Relaxed structures from a DFT study of N on O's site in amorphous In-Ga-Zn oxide (In:Ga:Zn = 2:3:1)

They can include metastable forms and reference structures, such as a clean host or a free molecule. Learned potentials proposed many of the starting structures, and made any amorphous part.

A periodic cell (Ga36In24NO101Zn12, charge +1), relaxed in r2SCAN:
174
Lattice="12.983 0 0 0 12.983 0 0 0 12.983" pbc="T T T"
Ga 8.867 4.363 0.063
In 2.054 9.706 0.192
O 2.832 11.659 0.163
Ga 4.758 12.138 0.235
Ga 9.75 8.716 0.426
O 5.347 10.026 0.514
O 6.535 12.369 0.689
In 7.653 1.1 0.785
Ga 11.889 5.295 0.82
Ga 6.13 6.221 0.767
Ga 4.824 3.177 0.947
O 0.173 12.538 0.942
Zn 1.616 3.377 1.025
Zn 7.228 10.629 0.978
O 12.74 6.997 1.054
Zn 11.971 11.1 1.064
O 8.817 2.996 1.33
O 4.135 0.517 1.429
O 11.152 9.485 1.382
In 2.075 0.045 1.637
O 5.55 4.771 1.668
O 3.117 8.804 1.719
O 11.819 2.502 1.763
In 2.257 6.852 1.821
O 9.454 0.231 1.94
O 6.276 7.636 1.884
O 9.147 7.873 1.955
Ga 4.915 8.864 1.952
O 0.651 9.65 2.127
Ga 10.187 1.944 2.187
O 1.697 4.878 2.224
Ga 12.278 8.309 2.328
O 1.479 1.919 2.541
O 11.525 5.211 2.618
O 6.852 1.62 2.746
O 4.258 2.838 2.683
Ga 5.13 1.055 2.923
O 7.914 10.652 2.875
O 8.24 5.364 3.215
O 3.746 6.65 3.241
Ga 12.75 2.205 3.286
Ga 0.276 5.25 3.272
Ga 9.234 11.997 3.304
In 7.803 3.353 3.429
Ga 9.453 9.086 3.354
O 2.488 11.849 3.391
Zn 7.132 6.958 3.492
In 4.662 4.803 3.614
O 0.717 7.033 3.631
Ga 1.459 10.335 3.613
In 10.024 6.247 3.688
O 5.241 9.348 3.718
O 5.389 12.155 3.696
O 11.138 8.069 3.819
O 10.357 10.63 3.845
O 9.669 2.501 3.883
Ga 6.439 10.713 4.017
Zn 2.604 2.415 4.134
O 11.803 0.933 4.211
O 0.144 3.777 4.377
O 4.131 1.137 4.577
O 8.365 8.109 4.578
Ga 3.802 12.275 4.646
O 6.249 3.818 4.838
O 2.256 9.145 4.843
O 5.8 6.417 4.899
In 4.158 7.901 4.888
O 0.254 11.057 4.852
O 8.886 12.831 4.899
O 3.393 3.947 5.111
Ga 10.087 1.268 5.273
Zn 11.564 10.086 5.334
O 10.523 5.149 5.425
Ga 1.104 7.548 5.376
O 1.469 1.552 5.603
In 0.016 0.06 5.715
O 7.073 10.62 5.74
Ga 12.243 4.508 5.847
In 5.342 2.224 5.997
O 2.701 6.887 6.149
Ga 6.301 5.206 6.346
O 0.347 5.922 6.28
In 7.166 8.431 6.296
O 12.969 8.719 6.323
O 3.429 11.669 6.326
Ga 7.753 12.248 6.296
O 8.91 2.322 6.36
Ga 2.888 5.064 6.464
O 6.572 0.659 6.582
Ga 9.803 3.877 6.603
In 1.596 10.292 6.642
O 11.159 0.563 6.704
O 5.076 8.595 6.708
O 11.572 3.215 6.882
O 10.63 10.631 6.99
O 7.376 6.508 7.156
Ga 1.981 2.219 7.262
O 4.558 5.443 7.308
O 3.782 1.658 7.388
O 6.335 3.479 7.424
O 0.459 11.813 7.375
O 1.945 4.034 7.642
N 12.707 6.096 7.654
Ga 3.865 12.853 7.815
Ga 12.248 7.894 7.881
Zn 4.599 10.189 7.86
Ga 10.59 12.255 7.946
O 8.726 12.526 7.854
O 10.407 7.911 8.019
In 7.869 1.582 8.08
O 9.23 4.64 8.07
O 7.96 9.207 8.117
O 2.769 9.374 8.095
Zn 9.089 6.515 8.164
Ga 9.754 9.598 8.22
In 4.115 7.403 8.306
O 0.807 1.472 8.448
O 5.314 11.888 8.422
In 11.721 2.027 8.594
In 5.071 4.119 8.978
Ga 0.756 12.642 8.996
O 2.656 12.427 9.086
O 12.798 9.124 9.155
O 9.647 2.019 9.301
In 0.679 5.169 9.283
O 11.713 12.943 9.286
O 5.224 9.035 9.425
O 2.397 7.028 9.595
Ga 7.043 9.421 9.671
O 6.749 1.122 9.794
Zn 8.805 4.063 9.793
O 10.091 10.538 9.763
O 12.357 3.591 9.883
O 4.954 6.09 9.87
In 1.755 8.999 9.929
Ga 6.037 12.438 10.052
O 6.83 4.152 10.193
O 9.037 6.168 10.206
O 4.287 2.711 10.288
O 7.239 11.082 10.459
O 2.098 4.5 10.671
O 12.326 6.367 10.693
O 0.827 11.763 10.686
In 6.937 6.191 10.824
In 11.785 9.849 10.877
Zn 2.901 11.79 10.933
Ga 9.752 1.715 11.14
Zn 6.153 2.451 11.067
O 7.099 8.268 11.115
Ga 10.548 6.513 11.185
Ga 2.76 2.868 11.26
In 3.32 6.062 11.311
O 3.202 9.682 11.318
In 9.121 11.469 11.447
O 4.73 12.386 11.366
Ga 12.746 3.05 11.574
O 9.094 3.359 11.56
In 5.12 8.897 11.666
O 11.489 1.68 11.77
O 1.254 1.865 11.752
O 10.569 8.257 11.816
O 0.549 9.144 11.838
In 12.71 0.023 11.92
O 8.755 0.456 11.988
Zn 0.313 7.186 12.126
O 11.222 11.453 12.142
O 4.995 6.878 12.421
O 2.163 7.04 12.72
O 10.358 5.507 12.829
O 7.551 5.61 12.783
O 0.098 4.208 12.948
O 8.683 10.109 12.929
O 6.148 2.381 12.953
O 3.286 3.478 12.961

A periodic cell (Ga36In24NO101Zn12, charge +1), relaxed in HSE06:
174
Lattice="12.983 0 0 0 12.983 0 0 0 12.983" pbc="T T T"
Ga 8.864 4.353 0.06
In 2.074 9.713 0.181
O 2.845 11.655 0.174
Ga 4.754 12.153 0.225
Ga 9.743 8.734 0.44
O 5.352 10.002 0.512
O 6.527 12.367 0.664
In 7.641 1.09 0.779
Ga 11.892 5.284 0.809
Ga 6.122 6.214 0.768
Ga 4.835 3.18 0.941
O 0.196 12.522 0.932
Zn 1.642 3.386 1.017
Zn 7.221 10.627 0.977
O 12.735 6.982 1.055
Zn 11.988 11.08 1.058
O 8.803 2.987 1.326
O 4.128 0.513 1.433
O 11.157 9.473 1.393
In 2.08 0.038 1.642
O 5.559 4.764 1.673
O 3.115 8.791 1.692
O 11.786 2.472 1.765
In 2.266 6.849 1.812
O 6.252 7.611 1.9
O 9.106 7.895 1.944
O 9.429 0.218 1.958
Ga 4.908 8.852 1.952
O 0.646 9.637 2.141
Ga 10.159 1.926 2.2
O 1.696 4.89 2.211
Ga 12.275 8.289 2.328
O 1.476 1.916 2.53
O 11.538 5.185 2.604
O 6.837 1.625 2.722
O 4.25 2.842 2.669
Ga 5.121 1.061 2.919
O 7.874 10.666 2.879
O 8.25 5.354 3.238
O 3.74 6.646 3.232
Ga 12.747 2.204 3.265
Ga 0.283 5.253 3.261
Ga 9.207 11.97 3.309
In 7.783 3.348 3.416
Ga 9.444 9.042 3.372
O 2.469 11.856 3.396
Zn 7.136 6.951 3.505
In 4.657 4.8 3.61
O 0.699 7.028 3.639
Ga 1.442 10.34 3.62
In 10.045 6.181 3.688
O 5.215 9.341 3.718
O 5.371 12.154 3.699
O 11.105 8.005 3.789
O 9.63 2.486 3.886
O 10.319 10.595 3.86
Ga 6.409 10.707 4.021
Zn 2.608 2.422 4.134
O 11.806 0.954 4.216
O 0.15 3.779 4.363
O 4.144 1.148 4.577
O 8.318 8.132 4.593
Ga 3.788 12.291 4.64
O 6.244 3.8 4.817
O 2.236 9.155 4.847
O 0.236 11.077 4.844
O 5.771 6.39 4.891
In 4.143 7.887 4.886
O 8.891 12.817 4.903
O 3.395 3.966 5.106
Ga 10.08 1.262 5.267
O 10.543 5.105 5.422
Ga 1.081 7.547 5.38
Zn 11.553 10.128 5.351
O 1.474 1.551 5.599
In 0.024 0.075 5.705
O 7.043 10.636 5.744
Ga 12.268 4.483 5.842
In 5.357 2.231 6.003
O 2.676 6.876 6.106
Ga 6.28 5.224 6.344
O 0.304 5.932 6.319
In 7.153 8.453 6.314
O 12.96 8.73 6.324
O 3.425 11.679 6.315
Ga 7.746 12.252 6.289
O 8.946 2.312 6.396
Ga 2.891 5.071 6.467
O 6.603 0.688 6.592
Ga 9.829 3.868 6.634
In 1.595 10.296 6.633
O 11.171 0.566 6.682
O 5.065 8.585 6.704
O 11.599 3.239 6.931
O 10.638 10.631 7.018
O 7.367 6.527 7.139
Ga 1.988 2.222 7.253
O 4.533 5.484 7.332
O 3.784 1.654 7.368
O 6.298 3.537 7.395
O 0.475 11.823 7.355
O 1.925 4.034 7.614
N 12.754 6.14 7.682
O 8.741 12.51 7.84
Ga 3.862 12.856 7.8
Ga 12.245 7.914 7.888
Zn 4.584 10.195 7.858
Ga 10.607 12.269 7.918
O 10.405 7.924 8.02
In 7.915 1.537 8.097
O 9.226 4.652 8.072
O 7.959 9.215 8.126
O 2.753 9.398 8.092
Zn 9.08 6.525 8.162
Ga 9.75 9.604 8.241
In 4.146 7.419 8.331
O 0.815 1.47 8.435
O 5.31 11.898 8.414
In 11.742 2.019 8.608
In 5.097 4.158 8.982
Ga 0.768 12.644 8.98
O 2.663 12.43 9.069
O 12.8 9.117 9.185
O 9.667 2.009 9.31
In 0.65 5.151 9.286
O 11.72 12.938 9.258
O 5.226 9.051 9.425
O 2.455 7.077 9.61
Ga 7.04 9.434 9.678
O 6.763 1.119 9.787
Zn 8.815 4.07 9.797
O 10.081 10.499 9.803
O 12.372 3.571 9.896
O 4.986 6.103 9.888
In 1.764 9.014 9.925
Ga 6.037 12.44 10.043
O 6.845 4.162 10.194
O 9.04 6.177 10.216
O 4.293 2.754 10.268
O 7.248 11.096 10.45
O 2.109 4.531 10.648
O 12.322 6.353 10.718
O 0.851 11.802 10.681
In 6.954 6.195 10.836
In 11.771 9.808 10.897
Zn 2.909 11.809 10.922
Ga 9.771 1.713 11.149
Zn 6.146 2.458 11.051
O 7.079 8.27 11.108
Ga 2.771 2.903 11.248
Ga 10.547 6.507 11.203
In 3.327 6.08 11.302
O 3.21 9.685 11.316
O 4.733 12.4 11.358
In 9.129 11.47 11.451
Ga 12.766 3.026 11.581
O 9.127 3.358 11.56
O 11.517 1.65 11.747
O 1.289 1.882 11.744
In 5.115 8.887 11.671
O 10.569 8.245 11.842
O 0.565 9.155 11.843
In 12.718 12.981 11.927
O 8.781 0.452 11.997
Zn 0.323 7.194 12.134
O 11.243 11.432 12.136
O 4.99 6.881 12.428
O 2.169 7.016 12.722
O 10.352 5.497 12.839
O 7.54 5.595 12.785
O 6.145 2.369 12.942
O 3.307 3.496 12.947
O 8.689 10.128 12.93
O 0.091 4.181 12.956

A periodic cell (Ga36In24NO101Zn12, net moment 1 μB), relaxed in r2SCAN:
174
Lattice="12.983 0 0 0 12.983 0 0 0 12.983" pbc="T T T"
O 10.387 5.526 0.001
O 2.884 11.646 0.037
O 0.152 4.291 0.065
Ga 8.911 4.386 0.103
Ga 4.808 12.109 0.135
In 2.06 9.712 0.22
O 5.318 9.984 0.544
O 6.602 12.301 0.483
Ga 9.882 8.964 0.599
In 7.603 1.068 0.79
Ga 6.229 6.281 0.819
Ga 4.984 3.351 0.893
O 0.248 12.676 0.919
Zn 1.829 3.501 1.031
Ga 11.948 5.366 0.978
Zn 7.189 10.562 1.021
O 12.611 7.121 1.141
O 4.255 0.455 1.363
O 11.689 2.296 1.407
O 8.773 3.045 1.375
In 2.217 12.931 1.548
O 11.205 9.801 1.619
O 5.851 4.785 1.795
O 9.34 0.211 1.949
O 3.07 8.874 1.871
In 2.099 6.87 1.984
O 6.315 7.652 1.985
O 9.207 7.99 2.01
Ga 4.888 8.828 2.006
O 0.701 9.978 1.951
Zn 12.177 11.469 2.036
Ga 10.119 1.907 2.133
O 1.684 1.857 2.202
O 1.574 4.887 2.387
Ga 12.318 8.498 2.409
O 4.254 2.909 2.515
Ga 12.853 1.662 2.648
O 6.813 1.675 2.715
O 11.576 5.11 2.757
Ga 5.073 1.139 2.885
O 7.799 10.636 2.907
O 3.729 6.601 3.263
Ga 9.089 11.981 3.313
O 12.218 0.078 3.362
In 7.786 3.422 3.385
O 0.818 7.807 3.433
O 2.481 11.798 3.371
O 8.415 5.396 3.482
Ga 9.402 9.099 3.469
Ga 1.68 10.082 3.515
Ga 0.189 4.612 3.56
In 4.638 4.756 3.601
Zn 7.207 6.928 3.57
O 5.372 12.214 3.747
O 5.219 9.312 3.766
O 9.701 2.44 3.85
In 10.239 6.218 3.967
O 11.125 8.163 3.965
O 10.206 10.69 3.996
O 0.184 2.882 4.061
Ga 6.34 10.721 4.066
Zn 2.257 2.359 4.172
O 4.014 1.205 4.472
Ga 3.736 12.329 4.624
O 8.327 8.131 4.688
O 0.287 10.721 4.72
O 6.232 3.804 4.824
O 8.501 12.899 4.798
In 4.151 7.847 4.948
O 2.475 9.178 4.939
O 5.793 6.392 4.957
O 3.413 3.818 5.1
O 0.509 5.574 5.111
Ga 1.056 7.421 5.216
Ga 9.701 1.257 5.253
Zn 11.574 9.853 5.29
In 12.978 12.79 5.307
O 1.529 1.161 5.635
O 10.84 5.191 5.671
O 6.916 10.623 5.814
In 5.158 2.293 5.971
O 11.101 0.417 6.084
O 2.586 6.819 6.152
O 0.048 8.534 6.33
O 3.459 11.666 6.303
Ga 7.513 12.288 6.304
O 8.914 2.47 6.396
Ga 2.809 4.999 6.37
Ga 6.278 5.175 6.376
In 7.097 8.396 6.356
O 6.465 0.787 6.612
Ga 12.653 4.734 6.556
In 1.616 10.229 6.591
Ga 10.05 3.876 6.675
O 5.03 8.518 6.787
O 10.638 10.572 6.928
O 11.756 3.198 7.076
Ga 1.809 2.099 7.193
O 1.511 3.965 7.19
O 7.325 6.458 7.249
O 0.428 11.784 7.19
O 3.66 1.691 7.407
O 6.255 3.508 7.43
O 4.39 5.389 7.378
Ga 10.593 12.331 7.546
O 8.74 12.652 7.657
Ga 3.808 12.857 7.766
N 12.792 6.077 7.918
O 10.401 7.882 7.883
Ga 12.235 7.879 7.886
Zn 4.568 10.184 7.866
In 7.837 1.68 8.059
O 9.409 4.664 8.13
O 7.959 9.174 8.108
O 2.746 9.322 8.12
Zn 9.078 6.511 8.182
Ga 9.762 9.584 8.186
In 4.032 7.383 8.39
O 5.3 11.917 8.358
O 0.849 1.475 8.612
Ga 0.677 12.585 8.849
In 11.802 2.106 8.866
O 11.638 12.95 8.925
In 5.053 4.162 9.042
O 2.595 12.284 8.981
O 12.752 9.11 9.152
O 9.641 2.067 9.318
O 5.229 9.06 9.44
In 0.636 5.374 9.708
Ga 7.065 9.423 9.67
O 6.806 1.111 9.776
Zn 8.895 4.099 9.831
O 2.334 7.051 9.763
O 9.933 10.294 9.837
O 4.953 6.123 9.959
In 1.714 9.054 9.954
Ga 6.015 12.452 9.986
O 12.445 3.685 10.11
O 6.897 4.172 10.17
O 4.366 2.663 10.312
O 9.085 6.226 10.269
O 7.217 11.109 10.41
O 2.328 4.524 10.502
O 0.746 11.799 10.584
In 6.976 6.211 10.818
O 12.276 6.483 10.901
In 11.71 9.82 10.884
Zn 2.851 11.813 10.873
Zn 6.238 2.447 11.03
O 7.099 8.281 11.124
Ga 9.769 1.723 11.15
Ga 2.872 2.951 11.298
O 3.201 9.649 11.339
O 4.7 12.406 11.274
Ga 10.492 6.584 11.396
In 9.054 11.48 11.442
O 11.615 1.582 11.466
In 3.355 6.051 11.515
O 9.243 3.407 11.602
In 5.122 8.902 11.664
Ga 12.808 3.006 11.78
O 0.55 9.23 11.813
O 8.772 0.505 12.015
O 1.44 2.042 11.986
O 10.637 8.309 12.03
O 11.089 11.45 12.009
In 12.614 12.818 11.987
Zn 0.26 7.356 12.296
O 5.013 6.925 12.545
O 7.585 5.624 12.772
O 6.215 2.434 12.908
O 3.497 3.916 12.873
O 2.123 7.06 12.868
O 8.66 10.144 12.957

A periodic cell (Ga36In24NO101Zn12, net moment 1 μB), relaxed in HSE06:
174
Lattice="12.983 0 0 0 12.983 0 0 0 12.983" pbc="T T T"
O 10.372 5.517 0.007
O 2.901 11.649 0.048
O 0.126 4.26 0.081
Ga 8.899 4.382 0.105
Ga 4.808 12.127 0.132
In 2.064 9.733 0.222
O 5.337 9.97 0.533
O 6.593 12.309 0.476
Ga 9.893 8.998 0.6
In 7.6 1.062 0.781
Ga 6.209 6.267 0.819
Ga 4.986 3.33 0.898
O 0.275 12.646 0.89
Zn 1.833 3.511 1.029
Ga 11.936 5.355 0.977
Zn 7.196 10.571 1.006
O 12.57 7.111 1.134
O 4.251 0.454 1.375
O 11.673 2.269 1.445
O 8.771 3.047 1.38
In 2.219 12.939 1.546
O 11.237 9.795 1.62
O 5.843 4.772 1.79
O 3.091 8.837 1.807
O 9.321 0.211 1.969
In 2.12 6.872 1.982
O 6.302 7.623 1.99
O 9.176 8.037 1.984
Ga 4.898 8.817 1.988
O 0.729 9.97 1.96
Zn 12.209 11.465 2.033
O 1.678 1.855 2.193
Ga 10.099 1.899 2.154
O 1.569 4.902 2.38
Ga 12.312 8.474 2.408
O 4.256 2.908 2.523
O 6.809 1.681 2.691
Ga 12.859 1.67 2.668
O 11.579 5.091 2.755
Ga 5.078 1.137 2.891
O 7.761 10.657 2.903
O 3.735 6.591 3.255
Ga 9.062 11.966 3.315
O 12.266 0.069 3.362
In 7.779 3.425 3.369
O 0.809 7.787 3.416
O 2.468 11.828 3.381
O 8.428 5.395 3.492
Ga 9.385 9.071 3.474
Ga 1.659 10.124 3.534
Ga 0.198 4.615 3.553
In 4.644 4.752 3.601
Zn 7.205 6.919 3.579
O 5.201 9.306 3.751
O 5.356 12.215 3.76
O 9.671 2.433 3.867
In 10.261 6.163 3.987
O 11.097 8.121 3.951
O 10.173 10.664 3.988
O 0.208 2.892 4.062
Ga 6.313 10.716 4.063
Zn 2.282 2.368 4.164
O 4.043 1.219 4.489
Ga 3.727 12.351 4.633
O 8.276 8.16 4.689
O 0.267 10.724 4.727
O 6.248 3.792 4.798
O 8.504 12.889 4.806
O 5.765 6.371 4.949
In 4.133 7.846 4.932
O 2.469 9.201 4.923
O 3.433 3.838 5.108
O 0.45 5.582 5.106
Ga 1.026 7.407 5.196
Ga 9.693 1.25 5.263
Zn 11.553 9.857 5.28
In 0.01 12.791 5.308
O 1.538 1.157 5.619
O 10.824 5.169 5.699
O 6.889 10.637 5.812
In 5.189 2.303 5.981
O 11.104 0.392 6.058
O 2.566 6.816 6.081
O 0.047 8.525 6.327
O 3.46 11.671 6.303
Ga 7.508 12.289 6.298
Ga 2.817 5.015 6.371
Ga 6.282 5.199 6.356
In 7.083 8.419 6.365
O 8.943 2.436 6.451
O 6.505 0.812 6.64
Ga 12.66 4.719 6.563
In 1.612 10.212 6.587
Ga 10.051 3.861 6.715
O 5.018 8.514 6.774
O 10.649 10.555 6.937
O 11.757 3.197 7.102
O 1.51 3.962 7.15
Ga 1.824 2.102 7.17
O 7.335 6.478 7.215
O 0.451 11.778 7.182
O 3.668 1.686 7.384
O 6.198 3.585 7.393
O 4.333 5.451 7.423
Ga 10.62 12.315 7.529
O 8.76 12.61 7.648
Ga 3.811 12.863 7.759
N 12.801 6.067 7.933
O 10.41 7.877 7.896
Ga 12.241 7.876 7.885
Zn 4.555 10.194 7.851
In 7.909 1.593 8.102
O 7.958 9.174 8.113
O 2.734 9.328 8.121
O 9.405 4.663 8.152
Zn 9.073 6.509 8.181
Ga 9.761 9.574 8.19
In 4.044 7.409 8.413
O 5.299 11.927 8.357
O 0.859 1.476 8.58
Ga 0.699 12.591 8.836
In 11.823 2.095 8.87
O 11.659 12.954 8.898
In 5.064 4.216 9.034
O 2.608 12.296 8.976
O 12.762 9.084 9.17
O 9.668 2.049 9.343
O 5.225 9.079 9.434
In 0.606 5.375 9.739
Ga 7.056 9.437 9.668
O 6.81 1.11 9.783
Zn 8.888 4.102 9.85
O 2.353 7.073 9.768
O 9.942 10.285 9.834
O 4.968 6.149 9.977
In 1.722 9.056 9.962
Ga 6.014 12.453 9.986
O 12.456 3.663 10.117
O 6.893 4.194 10.165
O 4.361 2.726 10.285
O 9.077 6.236 10.285
O 7.233 11.122 10.392
O 2.298 4.56 10.537
O 0.771 11.83 10.577
In 6.98 6.221 10.834
O 12.263 6.474 10.926
In 11.705 9.788 10.883
Zn 2.855 11.836 10.873
Zn 6.218 2.471 11.015
O 7.075 8.289 11.113
Ga 9.794 1.723 11.176
Ga 2.88 2.983 11.294
O 3.203 9.645 11.346
O 4.704 12.42 11.273
Ga 10.48 6.587 11.417
In 9.07 11.482 11.425
O 11.633 1.566 11.489
In 3.349 6.079 11.506
O 9.24 3.397 11.612
In 5.115 8.898 11.668
Ga 12.83 2.987 11.783
O 0.561 9.238 11.815
O 8.797 0.496 12.023
O 1.464 2.05 11.967
O 10.63 8.313 12.035
O 11.103 11.434 11.972
In 12.615 12.794 11.978
Zn 0.259 7.367 12.312
O 5.001 6.931 12.549
O 7.566 5.612 12.774
O 6.211 2.421 12.899
O 3.506 3.897 12.88
O 2.104 7.012 12.873
O 8.683 10.181 12.952

A periodic cell (Ga36In24NO101Zn12, charge -1), relaxed in r2SCAN:
174
Lattice="12.983 0 0 0 12.983 0 0 0 12.983" pbc="T T T"
O 2.1 7.174 0.022
O 8.658 10.103 0.031
O 0.173 4.246 0.125
Ga 8.898 4.369 0.112
O 10.373 5.503 0.076
O 2.88 11.645 0.051
Ga 4.816 12.06 0.165
In 2.09 9.688 0.257
O 6.619 12.233 0.49
O 5.268 9.941 0.593
Ga 9.891 8.944 0.665
In 7.59 1.024 0.768
Ga 6.226 6.255 0.816
Ga 4.971 3.289 0.915
O 0.256 12.715 0.929
Ga 11.945 5.324 1.015
Zn 7.142 10.464 1.049
Zn 1.833 3.567 1.131
O 8.779 2.98 1.341
O 12.593 7.089 1.27
O 4.28 0.448 1.365
O 11.684 2.275 1.42
In 2.24 12.935 1.552
O 11.17 9.822 1.694
O 5.829 4.749 1.767
O 6.413 7.677 1.91
O 9.335 0.175 1.96
Ga 4.843 8.664 2.046
O 3.03 9 2.014
O 0.673 9.973 1.959
Zn 12.201 11.466 2.033
Ga 10.122 1.861 2.142
In 2.042 6.898 2.095
O 9.275 7.942 2.091
O 1.699 1.866 2.188
Ga 12.304 8.53 2.487
Ga 12.868 1.6 2.614
O 4.257 2.888 2.562
O 1.521 4.911 2.552
O 6.816 1.632 2.687
O 11.476 5.007 2.763
Ga 5.09 1.087 2.909
O 7.795 10.611 2.925
O 3.89 6.712 3.035
O 8.31 5.418 3.203
In 7.798 3.413 3.289
Ga 9.075 11.959 3.329
O 12.186 0.046 3.35
O 2.423 11.854 3.394
O 0.826 7.887 3.545
Ga 9.391 9.11 3.53
Ga 1.739 10.05 3.49
Ga 0.058 4.513 3.623
In 4.651 4.783 3.579
Zn 7.149 6.958 3.558
O 5.312 12.147 3.733
In 10.114 6.245 3.817
O 5.332 9.169 3.789
O 9.698 2.426 3.855
O 11.122 8.156 4.02
Zn 2.312 2.344 4.142
O 0.193 2.784 4.067
Ga 6.308 10.679 4.058
O 10.169 10.689 4.085
O 4.061 1.185 4.501
O 8.262 8.145 4.689
O 0.282 10.677 4.704
Ga 3.691 12.315 4.664
O 6.347 3.761 4.769
O 8.47 12.895 4.802
O 5.685 6.296 4.909
In 4.082 7.837 4.946
O 2.67 9.389 4.942
O 3.509 3.825 5.123
Ga 9.701 1.228 5.25
O 12.96 5.538 5.151
Ga 0.761 7.234 5.272
Zn 11.58 9.82 5.346
In 0.005 12.727 5.274
O 1.593 1.052 5.555
O 10.054 5.459 5.721
O 2.466 6.656 5.714
O 6.858 10.652 5.825
In 5.178 2.32 5.972
O 11.113 0.387 6.074
Ga 6.475 5.138 6.194
Ga 7.489 12.303 6.317
O 8.925 2.393 6.438
Ga 2.826 4.989 6.396
O 0.023 8.544 6.353
In 7.05 8.468 6.367
O 3.516 11.675 6.367
Ga 9.979 3.88 6.627
In 1.601 10.163 6.564
O 6.491 0.832 6.68
Ga 12.826 4.703 6.832
O 4.986 8.477 6.805
O 11.696 3.272 7.013
O 1.532 3.831 7.034
O 10.649 10.542 6.979
Ga 1.843 1.99 7.114
O 7.365 6.482 7.075
O 0.461 11.753 7.184
O 6.064 3.708 7.338
O 3.679 1.677 7.401
Zn 9.289 6.396 7.471
Ga 10.612 12.3 7.544
O 4.018 5.537 7.664
O 8.75 12.598 7.667
O 10.446 7.856 7.849
Zn 4.551 10.202 7.806
Ga 3.854 12.867 7.81
N 0.102 6.136 7.926
Ga 12.29 7.779 7.944
In 7.94 1.592 8.14
O 9.296 4.606 8.114
O 7.954 9.206 8.107
O 2.723 9.32 8.15
Ga 9.78 9.52 8.223
O 5.332 11.912 8.397
O 0.818 1.455 8.515
In 4.025 7.465 8.563
In 11.803 2.117 8.827
Ga 0.685 12.569 8.836
O 11.651 12.941 8.917
O 2.613 12.35 9.026
In 5.025 4.297 9.062
O 12.721 9.073 9.205
O 9.696 2.027 9.346
O 5.24 9.127 9.452
Ga 7.085 9.441 9.686
O 6.81 1.117 9.811
In 0.628 5.464 9.77
Zn 8.965 4.178 9.866
O 9.896 10.211 9.895
O 2.38 7.158 9.97
In 1.679 9.127 10.002
Ga 6.029 12.452 10.03
O 12.477 3.676 10.09
O 6.911 4.178 10.11
O 5.018 6.204 10.098
O 4.356 2.768 10.319
O 9.157 6.168 10.362
O 7.236 11.115 10.452
O 0.743 11.762 10.565
O 2.269 4.602 10.668
In 7.087 6.221 10.772
In 11.693 9.802 10.921
Zn 2.869 11.821 10.896
Zn 6.235 2.518 11.01
O 12.305 6.436 11.079
O 7.099 8.291 11.138
Ga 9.803 1.716 11.183
Ga 2.868 2.989 11.33
O 4.714 12.41 11.31
O 3.211 9.686 11.363
O 11.64 1.582 11.496
Ga 10.51 6.568 11.474
In 9.056 11.45 11.503
O 9.235 3.389 11.607
In 3.33 6.119 11.632
In 5.126 8.9 11.686
Ga 12.853 3.007 11.762
O 1.445 1.989 11.901
O 0.535 9.269 11.874
O 8.792 0.489 12.026
O 11.099 11.459 12.022
In 12.647 12.815 11.979
O 10.679 8.292 12.121
Zn 0.227 7.423 12.422
O 7.546 5.575 12.748
O 4.911 7.009 12.707
O 6.192 2.396 12.894
O 3.463 3.882 12.952
